Relaxed structures from a DFT study of an adlayer of (CH3)3CN on Si-terminated NbSi2(10-12)

They can include metastable forms and reference structures, such as a clean host or a free molecule. Learned potentials proposed many of the starting structures, and made any amorphous part.

A slab (C24H54N6Nb27Si60), relaxed in rev-vdW-DF2 with the first 45 atoms held:
171
Lattice="14.3393 0 0 -4.658 10.7008 0 0 0 27.5" pbc="T T F"
Si 10.837 1.617 6
Si 6.56 2.243 6.037
Si -0.275 5.184 6
Si 9.787 5.81 6.037
Si 2.952 8.751 6
Si -1.325 9.377 6.037
Si 13.782 0.504 6.487
Si 2.67 4.071 6.487
Si 5.897 7.638 6.487
Nb 8.364 0.541 6.881
Si 4.105 1.081 6.863
Nb 11.592 4.108 6.881
Si 7.332 4.648 6.863
Nb 0.479 7.674 6.881
Si 10.559 8.215 6.863
Nb 0.284 2.986 7.313
Nb 3.511 6.553 7.313
Nb 6.738 10.12 7.313
Nb 1.702 0.082 7.744
Nb 4.929 3.648 7.744
Nb 8.156 7.215 7.744
Si 9.119 3.031 7.763
Si -1.993 6.598 7.763
Si 1.234 10.165 7.763
Si 12.238 1.901 8.138
Si 1.126 5.468 8.138
Si 4.353 9.035 8.138
Si 6.803 2.023 8.588
Si 2.526 2.649 8.626
Si 10.03 5.59 8.588
Si 5.753 6.216 8.626
Si -1.082 9.157 8.588
Si 8.981 9.783 8.626
Si 9.748 0.911 9.076
Si -1.364 4.478 9.076
Si 1.863 8.045 9.076
Nb 4.331 0.947 9.47
Si 0.071 1.487 9.451
Nb 7.558 4.514 9.47
Si 3.298 5.054 9.451
Nb 10.785 8.081 9.47
Si 6.525 8.621 9.451
Nb 10.589 3.393 9.901
Nb -0.523 6.96 9.901
Nb 2.704 10.526 9.901
Si 5.089 3.434 10.308
Nb 0.879 4.074 10.344
Si 8.306 6.996 10.317
Si -2.812 10.553 10.303
Nb 11.99 0.496 10.355
Nb 4.105 7.635 10.351
Si 8.219 2.282 10.711
Si 11.442 5.851 10.71
Si 0.325 9.409 10.714
Si 12.846 3.043 11.15
Si 2.69 2.426 11.186
Si 5.958 6.01 11.212
Si 1.721 6.62 11.177
Si 9.182 9.563 11.214
Si 4.951 10.183 11.151
Si 5.765 1.275 11.611
Si 8.988 4.862 11.64
Si -2.144 8.432 11.663
Nb 0.316 1.367 12.066
Nb 3.551 4.957 12.052
Nb 6.762 8.521 12.065
Si 10.33 1.961 12.15
Si -0.782 5.523 12.173
Si 2.426 9.101 12.187
Nb 3.362 0.214 12.344
Nb 6.615 3.788 12.355
Nb 9.834 7.345 12.371
Si 12.323 0.526 12.928
Si 1.226 4.119 12.913
Si 4.445 7.66 12.911
Nb 7.864 0.914 12.991
Si 4.277 2.651 12.989
Nb 11.13 4.45 12.974
Nb 0.005 8.018 12.997
Si 7.503 6.215 13.086
Si -3.664 9.755 13.124
Si 13.006 2.831 13.572
Si 1.869 6.368 13.62
Si 5.045 9.961 13.564
Si 8.838 3.26 13.693
Si -2.296 6.828 13.718
Si 0.882 10.443 13.688
N 0.457 2.868 13.957
N 3.661 6.461 14
N 6.782 10.128 14.046
N 6.579 0.684 14.684
N 9.917 4.121 14.703
N -1.182 7.649 14.731
H 2.916 3.39 14.912
H 2.69 1.636 14.988
H 6.162 6.972 15.076
H 9.176 9.888 15.14
H 5.796 5.253 15.219
H 6.939 3.293 15.309
H 0.733 0.588 15.448
H 12.095 1.681 15.418
C 0.903 2.724 15.414
H 5.213 2.936 15.381
H 3.747 8.666 15.421
H -1.561 10.171 15.363
C 2.408 2.589 15.457
C 4.057 6.484 15.485
H 9.893 6.71 15.466
C 5.552 6.243 15.625
C 7.051 10.203 15.555
H 0.464 4.869 15.673
H 8.301 8.466 15.688
H 10.454 1.227 15.797
H 8.312 6.001 15.839
C 8.399 9.551 15.834
C 6.17 2.783 15.904
H 12.059 5.023 15.924
H 0.881 8.835 15.914
C 11.503 0.955 15.987
C 6.409 1.279 16.029
H -2.991 9.306 15.965
C 0.414 1.44 16.056
C 9.935 4.604 16.098
H 2.326 5.317 16.107
C 3.538 7.8 16.062
C -1.183 8.161 16.119
H 6.001 8.393 16.147
H 4.279 0.902 16.187
H 13.677 1.416 16.197
C 0.36 3.914 16.213
H 3.877 4.425 16.162
C 9.368 6.028 16.152
H 2.455 7.724 16.152
C -1.923 9.498 16.152
H 8.553 1.159 16.309
C 3.397 5.392 16.315
H 5.038 9.889 16.324
H -0.707 3.766 16.405
C 6.037 9.447 16.4
H 2.757 2.584 16.499
H 0.656 7.18 16.529
H 11.641 3.422 16.571
C 11.372 4.485 16.586
C 0.269 8.209 16.576
H 5.842 6.264 16.689
C 5.182 0.774 16.789
C 7.64 0.9 16.854
H 6.098 3.26 16.895
H 8.05 3.789 16.852
H -2.914 7.062 16.862
H 8.728 9.74 16.868
H 0.881 1.343 17.05
H 2.975 10.511 17.015
H 11.71 1.08 17.062
H 9.468 2.734 17.103
C 9.115 3.769 17.082
C -1.879 7.266 17.143
H 3.95 7.978 17.066
H -1.825 9.996 17.13
H 0.625 10.429 17.073
H 0.87 3.991 17.186
H 9.412 6.44 17.174
H -1.337 6.324 17.274
H 3.511 5.654 17.38
H 6.352 9.527 17.454
H 11.481 4.853 17.616
H 0.361 8.559 17.616
H 5.059 1.361 17.714
H 7.646 1.398 17.836
H 9.246 4.186 18.094
H -1.889 7.787 18.114

A slab (C24H54N6Nb27Si60), relaxed in rev-vdW-DF2 with the first 45 atoms held:
171
Lattice="14.3393 0 0 -4.658 10.7008 0 0 0 27.5" pbc="T T F"
Si 10.837 1.617 6
Si 6.56 2.243 6.037
Si -0.275 5.184 6
Si 9.787 5.81 6.037
Si 2.952 8.751 6
Si -1.325 9.377 6.037
Si 13.782 0.504 6.487
Si 2.67 4.071 6.487
Si 5.897 7.638 6.487
Nb 8.364 0.541 6.881
Si 4.105 1.081 6.863
Nb 11.592 4.108 6.881
Si 7.332 4.648 6.863
Nb 0.479 7.674 6.881
Si 10.559 8.215 6.863
Nb 0.284 2.986 7.313
Nb 3.511 6.553 7.313
Nb 6.738 10.12 7.313
Nb 1.702 0.082 7.744
Nb 4.929 3.648 7.744
Nb 8.156 7.215 7.744
Si 9.119 3.031 7.763
Si -1.993 6.598 7.763
Si 1.234 10.165 7.763
Si 12.238 1.901 8.138
Si 1.126 5.468 8.138
Si 4.353 9.035 8.138
Si 6.803 2.023 8.588
Si 2.526 2.649 8.626
Si 10.03 5.59 8.588
Si 5.753 6.216 8.626
Si -1.082 9.157 8.588
Si 8.981 9.783 8.626
Si 9.748 0.911 9.076
Si -1.364 4.478 9.076
Si 1.863 8.045 9.076
Nb 4.331 0.947 9.47
Si 0.071 1.487 9.451
Nb 7.558 4.514 9.47
Si 3.298 5.054 9.451
Nb 10.785 8.081 9.47
Si 6.525 8.621 9.451
Nb 10.589 3.393 9.901
Nb -0.523 6.96 9.901
Nb 2.704 10.526 9.901
Si 5.1 3.433 10.338
Nb 0.894 4.061 10.335
Si 8.325 7.001 10.336
Nb 4.112 7.627 10.337
Si -2.798 10.566 10.337
Nb 12.005 0.488 10.357
Si 8.219 2.287 10.704
Si 11.441 5.855 10.706
Si 0.332 9.407 10.713
Si 2.71 2.404 11.197
Si 12.848 3.068 11.16
Si 5.949 5.979 11.18
Si 1.736 6.633 11.174
Si 9.214 9.559 11.218
Si 4.959 10.21 11.165
Si 5.739 1.312 11.612
Si 8.941 4.868 11.662
Si -2.177 8.454 11.675
Nb 0.305 1.374 12.07
Si 10.384 1.974 12.128
Nb 3.543 4.945 12.055
Si -0.72 5.524 12.13
Nb 6.761 8.521 12.066
Si 2.504 9.115 12.132
Nb 3.406 0.171 12.438
Nb 6.623 3.741 12.482
Nb 9.847 7.312 12.471
Nb 7.931 0.986 12.907
Si 1.224 4.109 12.914
Nb 11.182 4.543 12.911
Si 4.43 7.658 12.9
Si 12.306 0.539 12.957
Nb 0.087 8.114 12.955
Si 4.239 2.641 13.054
Si 7.403 6.229 13.081
Si -3.704 9.792 13.19
Si 12.978 2.863 13.582
Si 1.827 6.35 13.617
Si -2.101 6.92 13.631
Si 5.03 9.983 13.579
Si 9.008 3.326 13.687
Si 1.11 10.452 13.712
N 0.44 2.873 13.959
N 3.621 6.474 14
N 6.745 10.2 14.117
N 10.808 6.235 14.337
N 7.581 2.647 14.423
N 0.172 9.388 14.703
H 2.741 1.848 15.049
H 2.822 3.612 15.004
H 6.042 7.19 15.14
H 8.474 5.305 15.257
H 5.75 5.461 15.313
H 8.437 7.074 15.309
H 3.731 8.792 15.317
H 9.047 9.955 15.315
H 5.2 1.622 15.371
C 0.855 2.774 15.428
H 0.8 0.623 15.466
H 12.143 1.841 15.498
C 2.365 2.765 15.522
H 5.236 3.387 15.524
C 3.953 6.614 15.493
H 10.438 1.517 15.588
H -2.276 9.637 15.556
C 6.93 10.394 15.633
H 0.335 4.895 15.681
C 5.451 6.448 15.693
H 7.602 0.342 15.802
C 8.847 6.182 15.799
C 10.356 6.253 15.766
H -0.798 7.144 15.837
H 2.292 7.919 15.801
H 10.436 8.409 15.842
C 5.636 2.453 15.944
C 7.155 2.481 15.865
C 3.378 7.956 15.933
C 11.412 1.177 15.969
H 10.79 4.127 16.035
C 8.25 9.76 16.04
C 0.431 1.465 16.063
H 8.109 8.676 16.085
C -0.214 9.246 16.139
H 3.255 0.33 16.22
H 13.694 1.388 16.177
C 0.203 3.93 16.196
H 2.227 5.456 16.177
H -0.877 3.749 16.287
H 3.794 4.606 16.328
H 5.848 8.623 16.291
C -1.56 9.95 16.325
H 4.868 10.114 16.324
C 7.793 1.218 16.437
C 3.295 5.573 16.393
H 8.874 1.376 16.508
C 11.001 5.09 16.525
H -2.248 5.231 16.549
C 10.734 7.555 16.461
C 5.866 9.695 16.475
H 2.678 2.774 16.577
H 7.102 4.545 16.584
H 0.769 7.357 16.62
H -2.536 7.605 16.644
C -0.248 7.765 16.555
C 7.605 3.602 16.805
H 8.692 3.742 16.767
H 8.482 6.145 16.836
H 5.705 6.511 16.764
H 5.427 0.301 16.969
H 5.302 2.373 16.992
H 3.606 8.161 16.99
H 1.779 9.54 17.015
H 8.569 10.096 17.039
H 11.447 1.335 17.059
H 0.875 1.393 17.069
C 0.759 9.921 17.112
H 0.624 4.005 17.212
H -1.989 9.76 17.323
H 3.386 5.92 17.435
H 10.219 7.631 17.433
H 7.423 1.02 17.453
H 6.131 9.844 17.536
H 10.637 5.057 17.565
H -0.703 7.667 17.553
H 7.339 3.316 17.835
H 0.419 9.723 18.142

A slab (C24H54N6Nb27Si60), relaxed in rev-vdW-DF2 with the first 45 atoms held:
171
Lattice="14.3393 0 0 -4.658 10.7008 0 0 0 27.5" pbc="T T F"
Si 10.837 1.617 6
Si 6.56 2.243 6.037
Si -0.275 5.184 6
Si 9.787 5.81 6.037
Si 2.952 8.751 6
Si -1.325 9.377 6.037
Si 13.782 0.504 6.487
Si 2.67 4.071 6.487
Si 5.897 7.638 6.487
Nb 8.364 0.541 6.881
Si 4.105 1.081 6.863
Nb 11.592 4.108 6.881
Si 7.332 4.648 6.863
Nb 0.479 7.674 6.881
Si 10.559 8.215 6.863
Nb 0.284 2.986 7.313
Nb 3.511 6.553 7.313
Nb 6.738 10.12 7.313
Nb 1.702 0.082 7.744
Nb 4.929 3.648 7.744
Nb 8.156 7.215 7.744
Si 9.119 3.031 7.763
Si -1.993 6.598 7.763
Si 1.234 10.165 7.763
Si 12.238 1.901 8.138
Si 1.126 5.468 8.138
Si 4.353 9.035 8.138
Si 6.803 2.023 8.588
Si 2.526 2.649 8.626
Si 10.03 5.59 8.588
Si 5.753 6.216 8.626
Si -1.082 9.157 8.588
Si 8.981 9.783 8.626
Si 9.748 0.911 9.076
Si -1.364 4.478 9.076
Si 1.863 8.045 9.076
Nb 4.331 0.947 9.47
Si 0.071 1.487 9.451
Nb 7.558 4.514 9.47
Si 3.298 5.054 9.451
Nb 10.785 8.081 9.47
Si 6.525 8.621 9.451
Nb 10.589 3.393 9.901
Nb -0.523 6.96 9.901
Nb 2.704 10.526 9.901
Nb 11.987 0.487 10.334
Si 5.082 3.422 10.308
Nb 0.89 4.07 10.306
Si 8.302 6.993 10.325
Si -2.798 10.563 10.322
Nb 4.106 7.632 10.358
Si 8.216 2.279 10.71
Si 11.448 5.851 10.706
Si 0.331 9.421 10.704
Si 12.855 2.994 11.118
Si 1.724 6.607 11.142
Si 4.952 10.168 11.121
Si 2.739 2.448 11.177
Si 5.935 5.989 11.209
Si 9.178 9.57 11.224
Si 8.988 4.848 11.636
Si 5.722 1.274 11.674
Si -2.131 8.444 11.661
Nb 3.517 4.931 12.038
Nb 0.36 1.341 12.116
Si -0.742 5.488 12.146
Nb 6.743 8.513 12.065
Si 10.347 1.962 12.191
Si 2.424 9.082 12.19
Nb 3.296 0.257 12.436
Nb 6.598 3.783 12.36
Nb 9.839 7.316 12.396
Si 12.327 0.543 12.924
Si 1.128 3.959 12.9
Nb 11.145 4.437 12.947
Nb 0.023 8.001 12.943
Nb 7.869 0.909 12.99
Si 4.4 7.61 12.968
Si 4.248 2.663 13.089
Si 7.497 6.215 13.066
Si -3.676 9.636 13.201
Si -1.132 3.046 13.53
Si 5.02 9.926 13.51
Si 1.785 6.252 13.55
Si 8.817 3.306 13.686
Si -2.236 6.797 13.674
Si 0.943 10.411 13.753
N 1.6 0.407 13.925
N 6.797 10.01 13.931
N 3.571 6.368 14.006
N 9.916 4.183 14.672
N -1.151 7.601 14.738
N 6.742 0.537 14.766
H 5.644 4.819 14.848
H 9.017 8.921 14.983
H 1.756 2.853 15.064
H 6.069 6.491 15.227
H 3.784 1.219 15.297
H 3.433 3.909 15.264
C 1.696 0.719 15.408
H 6.433 3.083 15.422
C 3.949 6.009 15.449
H 7.742 7.79 15.371
C 7.056 9.818 15.422
C 5.418 5.657 15.522
H 9.677 6.72 15.477
H 12.737 1.066 15.57
H 0.162 2.266 15.585
H 0.043 5.385 15.551
C 8.148 8.778 15.633
C 1.248 2.139 15.721
H 1.369 7.485 15.718
H 5.643 8.222 15.675
H -1.201 10.212 15.653
H 8.843 1.778 15.814
C 3.132 0.542 15.855
H 11.004 1.092 15.885
C 3.188 4.768 15.902
H 2.099 4.925 15.895
H 11.327 6.234 15.882
C 11.92 0.502 16.038
H 4.973 2.28 16.012
H 7.821 5.342 16.048
H 3.442 8.106 15.974
H 0.579 9.022 16.004
H -3.532 9.424 16.019
H 4.94 9.815 16.005
C 9.857 4.654 16.07
C -0.727 7.331 16.136
C 5.843 9.204 16.103
H 9.492 10.625 16.079
C 6.788 1.08 16.154
C 6.041 2.414 16.197
C 10.282 6.107 16.159
C -3.789 10.465 16.249
C 0.619 7.982 16.336
H 11.741 3.618 16.442
H -1.493 5.276 16.428
C -0.546 5.82 16.375
C 3.628 7.139 16.459
C 8.244 1.278 16.587
H 7.99 3.652 16.551
C 8.436 4.638 16.621
H 5.673 5.361 16.55
H 8.47 8.751 16.685
H 8.697 0.306 16.805
H 1.49 2.39 16.767
H 3.217 0.753 16.932
C 10.777 3.78 16.945
H 3.483 4.526 16.936
H 2.745 6.882 17.049
H -2.707 7.857 17.001
H 12.114 0.433 17.12
H 10.327 2.798 17.13
H 0.482 10.66 17.1
C 6.202 0.167 17.239
H 6.151 2.898 17.18
H 10.143 6.472 17.189
H 4.458 7.255 17.167
C -1.645 7.944 17.224
H 6.056 9.071 17.176
H -0.007 5.648 17.323
H 2.094 9.919 17.289
H -3.589 10.64 17.319
H 0.922 7.949 17.394
H -1.418 9.008 17.366
H 8.287 1.864 17.517
H 8.429 4.949 17.679
H 10.959 4.261 17.92
H 6.318 0.672 18.212
H -1.455 7.435 18.182

A slab (C24H54N6Nb27Si60), relaxed in rev-vdW-DF2 with the first 45 atoms held:
171
Lattice="14.3393 0 0 -4.658 10.7008 0 0 0 27.5" pbc="T T F"
Si 10.837 1.617 6
Si 6.56 2.243 6.037
Si -0.275 5.184 6
Si 9.787 5.81 6.037
Si 2.952 8.751 6
Si -1.325 9.377 6.037
Si 13.782 0.504 6.487
Si 2.67 4.071 6.487
Si 5.897 7.638 6.487
Nb 8.364 0.541 6.881
Si 4.105 1.081 6.863
Nb 11.592 4.108 6.881
Si 7.332 4.648 6.863
Nb 0.479 7.674 6.881
Si 10.559 8.215 6.863
Nb 0.284 2.986 7.313
Nb 3.511 6.553 7.313
Nb 6.738 10.12 7.313
Nb 1.702 0.082 7.744
Nb 4.929 3.648 7.744
Nb 8.156 7.215 7.744
Si 9.119 3.031 7.763
Si -1.993 6.598 7.763
Si 1.234 10.165 7.763
Si 12.238 1.901 8.138
Si 1.126 5.468 8.138
Si 4.353 9.035 8.138
Si 6.803 2.023 8.588
Si 2.526 2.649 8.626
Si 10.03 5.59 8.588
Si 5.753 6.216 8.626
Si -1.082 9.157 8.588
Si 8.981 9.783 8.626
Si 9.748 0.911 9.076
Si -1.364 4.478 9.076
Si 1.863 8.045 9.076
Nb 4.331 0.947 9.47
Si 0.071 1.487 9.451
Nb 7.558 4.514 9.47
Si 3.298 5.054 9.451
Nb 10.785 8.081 9.47
Si 6.525 8.621 9.451
Nb 10.589 3.393 9.901
Nb -0.523 6.96 9.901
Nb 2.704 10.526 9.901
Si 5.099 3.433 10.338
Nb 0.894 4.062 10.335
Si 8.325 7.001 10.336
Nb 4.112 7.628 10.338
Si -2.798 10.566 10.338
Nb 12.005 0.489 10.358
Si 8.219 2.287 10.704
Si 11.441 5.855 10.706
Si 0.332 9.408 10.714
Si 2.71 2.403 11.198
Si 12.848 3.068 11.159
Si 5.949 5.98 11.18
Si 1.736 6.633 11.174
Si 9.213 9.559 11.218
Si 4.959 10.21 11.165
Si 5.739 1.312 11.613
Si 8.94 4.869 11.662
Si -2.178 8.454 11.675
Nb 0.305 1.374 12.071
Si 10.385 1.974 12.128
Nb 3.543 4.945 12.055
Si -0.719 5.524 12.13
Nb 6.761 8.521 12.066
Si 2.504 9.115 12.131
Nb 3.406 0.17 12.44
Nb 6.623 3.741 12.482
Nb 9.846 7.313 12.472
Nb 7.931 0.986 12.907
Si 1.225 4.11 12.915
Nb 11.182 4.543 12.911
Si 4.432 7.656 12.9
Si 12.308 0.538 12.956
Nb 0.087 8.113 12.954
Si 4.239 2.641 13.054
Si 7.401 6.229 13.083
Si -3.705 9.793 13.191
Si 12.979 2.865 13.581
Si 1.828 6.352 13.618
Si -2.101 6.921 13.631
Si 5.031 9.985 13.579
Si 9.008 3.326 13.686
Si 1.11 10.453 13.711
N 0.441 2.875 13.96
N 3.621 6.475 14.003
N 6.745 10.203 14.118
N 10.808 6.237 14.337
N 7.581 2.648 14.422
N 0.163 9.392 14.697
H 2.742 1.854 15.045
H 2.822 3.619 15.005
H 6.042 7.193 15.144
H 8.474 5.309 15.258
H 5.749 5.464 15.319
H 8.438 7.077 15.311
H 3.73 8.795 15.318
H 9.047 9.958 15.316
H 5.199 1.625 15.373
C 0.856 2.777 15.43
H 0.799 0.626 15.468
H 12.148 1.843 15.497
C 2.366 2.77 15.521
H 5.236 3.391 15.524
C 3.953 6.617 15.496
H 10.441 1.523 15.592
H -2.283 9.641 15.559
C 6.931 10.398 15.634
H 0.336 4.898 15.68
C 5.45 6.451 15.697
H 7.604 0.346 15.799
C 8.848 6.185 15.8
C 10.357 6.256 15.767
H -0.807 7.148 15.835
H 2.291 7.922 15.805
H 10.433 8.412 15.845
C 5.635 2.457 15.944
C 7.155 2.484 15.865
C 3.378 7.96 15.935
C 11.416 1.181 15.97
H 10.793 4.131 16.032
C 8.251 9.764 16.042
C 0.434 1.469 16.067
H 8.11 8.68 16.089
C -0.218 9.249 16.134
H 3.252 0.334 16.218
H 13.698 1.393 16.188
C 0.204 3.934 16.196
H 2.225 5.46 16.179
H -0.876 3.753 16.286
H 3.793 4.611 16.335
H 5.847 8.629 16.292
C -1.563 9.955 16.325
H 4.869 10.12 16.326
C 7.793 1.22 16.436
C 3.293 5.578 16.398
H 8.873 1.38 16.511
C 11.003 5.093 16.525
C 10.733 7.559 16.462
C -0.252 7.768 16.55
C 5.866 9.7 16.477
H 2.681 2.776 16.575
H 7.104 4.548 16.585
H -2.247 5.235 16.55
H 0.764 7.358 16.609
H -2.536 7.612 16.646
C 7.606 3.604 16.804
H 8.693 3.744 16.765
H 8.482 6.149 16.837
H 5.704 6.515 16.768
H 5.423 0.304 16.964
H 5.302 2.378 16.992
H 3.607 8.166 16.991
H 1.777 9.544 17.005
H 8.571 10.102 17.04
H 11.455 1.34 17.06
H 0.884 1.397 17.071
C 0.758 9.924 17.105
H 0.623 4.011 17.212
H -1.988 9.766 17.324
H 3.382 5.928 17.439
H 10.219 7.633 17.434
H 7.42 1.02 17.451
H 6.132 9.848 17.537
H 10.638 5.058 17.564
H -0.702 7.67 17.55
H 7.342 3.318 17.835
H 0.421 9.724 18.136

A slab (C28H63N7Nb27Si60), relaxed in rev-vdW-DF2 with the first 45 atoms held:
185
Lattice="14.3393 0 0 -4.658 10.7008 0 0 0 27.5" pbc="T T F"
Si 10.837 1.617 6
Si 6.56 2.243 6.037
Si -0.275 5.184 6
Si 9.787 5.81 6.037
Si 2.952 8.751 6
Si -1.325 9.377 6.037
Si 13.782 0.504 6.487
Si 2.67 4.071 6.487
Si 5.897 7.638 6.487
Nb 8.364 0.541 6.881
Si 4.105 1.081 6.863
Nb 11.592 4.108 6.881
Si 7.332 4.648 6.863
Nb 0.479 7.674 6.881
Si 10.559 8.215 6.863
Nb 0.284 2.986 7.313
Nb 3.511 6.553 7.313
Nb 6.738 10.12 7.313
Nb 1.702 0.082 7.744
Nb 4.929 3.648 7.744
Nb 8.156 7.215 7.744
Si 9.119 3.031 7.763
Si -1.993 6.598 7.763
Si 1.234 10.165 7.763
Si 12.238 1.901 8.138
Si 1.126 5.468 8.138
Si 4.353 9.035 8.138
Si 6.803 2.023 8.588
Si 2.526 2.649 8.626
Si 10.03 5.59 8.588
Si 5.753 6.216 8.626
Si -1.082 9.157 8.588
Si 8.981 9.783 8.626
Si 9.748 0.911 9.076
Si -1.364 4.478 9.076
Si 1.863 8.045 9.076
Nb 4.331 0.947 9.47
Si 0.071 1.487 9.451
Nb 7.558 4.514 9.47
Si 3.298 5.054 9.451
Nb 10.785 8.081 9.47
Si 6.525 8.621 9.451
Nb 10.589 3.393 9.901
Nb -0.523 6.96 9.901
Nb 2.704 10.526 9.901
Nb 11.997 0.494 10.33
Nb 0.867 4.051 10.326
Si 8.29 7.002 10.322
Nb 4.112 7.609 10.319
Si -2.819 10.566 10.297
Si 5.085 3.456 10.361
Si 8.241 2.261 10.727
Si 11.434 5.86 10.688
Si 0.33 9.439 10.685
Si 1.756 6.553 11.027
Si 12.838 3.023 11.122
Si 2.713 2.431 11.197
Si 9.18 9.591 11.172
Si 4.972 10.169 11.247
Si 5.939 5.981 11.271
Si 5.76 1.358 11.609
Si -2.162 8.42 11.642
Si 8.951 4.857 11.678
Nb 0.289 1.361 12.033
Si 10.398 1.944 12.132
Nb 3.5 4.91 12.065
Nb 6.825 8.457 12.112
Si 2.602 9.024 12.117
Si -0.815 5.515 12.16
Nb 3.361 0.214 12.326
Nb 9.764 7.386 12.403
Nb 6.57 3.673 12.627
Nb 8.018 0.833 12.902
Si 1.147 4.02 12.914
Nb 11.148 4.465 12.923
Si 12.092 0.358 13.011
Si 4.472 7.67 12.984
Nb -0.036 8.047 12.963
Si -3.639 9.8 13.044
Si 7.432 6.059 13.238
Si 4.305 2.598 13.276
Si 0.991 10.351 13.305
Si 1.734 6.34 13.365
Si 12.861 2.631 13.513
Si 8.951 3.225 13.707
Si -2.303 6.918 13.711
N 8.105 7.557 13.85
N 3.448 6.441 13.888
N 0.302 2.829 13.966
N 5.609 2.894 14.411
N 10.035 4.089 14.737
N -1.145 7.745 14.736
H 9.003 9.766 14.724
Si 5.185 10.587 14.675
H 2.499 1.544 14.904
H 7.806 1.46 14.929
H -1.584 10.36 15.178
H 0.533 0.406 15.255
H 2.746 3.25 15.299
H 5.458 5.707 15.258
C 8.274 7.871 15.31
H 2.767 8.48 15.257
H 6.417 0.3 15.367
C 0.67 2.533 15.412
H -1.859 4.726 15.435
H 9.599 6.195 15.43
C 3.436 6.443 15.411
H 10.415 7.778 15.412
C 8.402 9.349 15.543
C 6.966 1.209 15.631
C 2.159 2.361 15.555
H 2.03 4.816 15.607
H 0.857 9.263 15.551
H 7.438 9.863 15.593
H 13.335 1.167 15.725
H 11.773 2.314 15.704
C 6.042 2.422 15.742
C 0.084 1.206 15.846
H 7.634 3.885 15.832
H 4.298 4.531 15.826
H 1.259 6.404 15.806
C 9.551 7.225 15.796
H 6.182 7.688 15.784
H 4.458 8.341 15.752
H -3.006 9.458 15.763
C 4.579 5.587 15.895
C 3.473 7.886 15.855
H 0.051 4.585 15.957
C 2.172 5.822 15.993
H 7.146 6.198 16.045
C -1.961 9.709 15.983
C 10.553 4.044 16.129
H 11.445 6.004 16.063
C 7.143 7.292 16.125
C -1.102 8.453 16.064
H 4.307 1.195 16.208
C 11.746 4.972 16.209
N 5.225 10.372 16.274
H 10.188 1.932 16.373
C 11.019 2.638 16.436
C 0.133 3.587 16.394
C 0.328 8.868 16.426
C 6.836 3.495 16.474
H 8.94 9.528 16.484
H 7.506 0.996 16.561
H 2.371 2.091 16.595
C 4.918 1.971 16.678
H -0.854 3.289 16.75
H 6.211 4.327 16.8
H 0.898 8.021 16.821
H 0.314 1.034 16.91
H 4.832 5.828 16.94
H 9.586 7.242 16.896
H 3.176 7.969 16.905
H -1.934 10.269 16.932
H 4.286 2.812 16.987
H 8.833 5.169 17.02
H 2.302 5.743 17.087
H -2.122 4.891 17.197
H 7.279 7.551 17.186
H 0.308 9.648 17.203
H 0.794 3.643 17.272
C 9.596 4.439 17.292
H -2.641 7.442 17.301
C -1.566 7.64 17.286
H 11.455 2.591 17.446
H 7.283 3.051 17.372
H -1.017 6.693 17.36
H 12.024 0.626 17.568
H 5.366 1.544 17.59
H 9.093 3.563 17.706
C 5.413 10.304 17.718
H 5.413 8.088 17.852
H 7.473 9.615 18.016
H 9.381 1.668 18.148
H 10.199 4.875 18.105
C 6.886 10.532 18.146
H -1.332 8.233 18.184
H 8.116 0.414 18.271
C 9.178 0.638 18.45
H 3.909 8.857 18.421
C 5.001 8.957 18.371
H 11.583 0.101 19.213
H 5.377 8.948 19.406
H 9.349 0.563 19.535
